Relaxed crystal structures

LaNiIr (Imma), relaxed in r2SCAN:
{"group": "Imma", "cell": {"a": 5.185, "b": 5.49, "c": 7.42}, "sites": [["La", "4e", 0, 0.25, 0.6217], ["Ni", "4c", 0.25, 0.25, 0.25], ["Ir", "4a", 0, 0, 0]]}

LaNi2B2 (C2/c), relaxed in r2SCAN:
{"group": "C2/c", "cell": {"a": 8.64, "b": 5.637, "c": 6.748, "beta": 127.02}, "sites": [["La", "4e", 0, 0.1261, 0.25], ["Ni", "8f", 0.1195, 0.405, 0.6968], ["B", "8f", 0.1759, 0.3258, 0.0294]]}

LaNi2B2 (I4/mmm), relaxed in r2SCAN:
{"group": "I4/mmm", "cell": {"a": 3.582, "c": 10.485}, "sites": [["La", "2a", 0, 0, 0], ["Ni", "4d", 0, 0.5, 0.25], ["B", "4e", 0, 0, 0.336]]}

LaNi2Al3 (P6/mmm), relaxed in r2SCAN:
{"group": "P6/mmm", "cell": {"a": 5.378, "c": 4.032}, "sites": [["La", "1a", 0, 0, 0], ["Ni", "2c", "1/3", "2/3", 0], ["Al", "3g", 0.5, 0, 0.5]]}

YNi2Al3 (P6/mmm), relaxed in r2SCAN:
{"group": "P6/mmm", "cell": {"a": 5.231, "c": 3.969}, "sites": [["Y", "1a", 0, 0, 0], ["Ni", "2c", "1/3", "2/3", 0], ["Al", "3g", 0.5, 0, 0.5]]}

YNi2Al3 (Cmcm), relaxed in r2SCAN:
{"group": "Cmcm", "cell": {"a": 9.688, "b": 7.781, "c": 5.077}, "sites": [["Y", "4c", 0, 0.1562, 0.25], ["Ni", "8e", 0.2925, 0, 0], ["Al", "4c", 0, 0.5495, 0.25], ["Al", "8g", 0.1911, 0.7789, 0.25]]}

La3Ni2Sn3 (Cmcm), relaxed in r2SCAN:
{"group": "Cmcm", "cell": {"a": 4.576, "b": 11.301, "c": 15.57}, "sites": [["La", "4c", 0, 0.1323, 0.25], ["La", "8f", 0, 0.4165, 0.1082], ["Ni", "8f", 0, 0.2971, 0.6023], ["Sn", "4c", 0, 0.8309, 0.25], ["Sn", "8f", 0, 0.1357, 0.0368]]}

La3Ni2Sn3 (Cmcm), relaxed in PBEsol:
{"group": "Cmcm", "cell": {"a": 4.535, "b": 11.094, "c": 15.346}, "sites": [["La", "4c", 0, 0.1307, 0.25], ["La", "8f", 0, 0.4191, 0.1096], ["Ni", "8f", 0, 0.2964, 0.6026], ["Sn", "4c", 0, 0.8304, 0.25], ["Sn", "8f", 0, 0.1357, 0.036]]}

La12Ni6Al (Im-3), relaxed in r2SCAN:
{"group": "Im-3", "cell": {"a": 10.18}, "sites": [["La", "24g", 0, 0.1808, 0.31], ["Ni", "12e", 0.126, 0, 0.5], ["Al", "2a", 0, 0, 0]]}
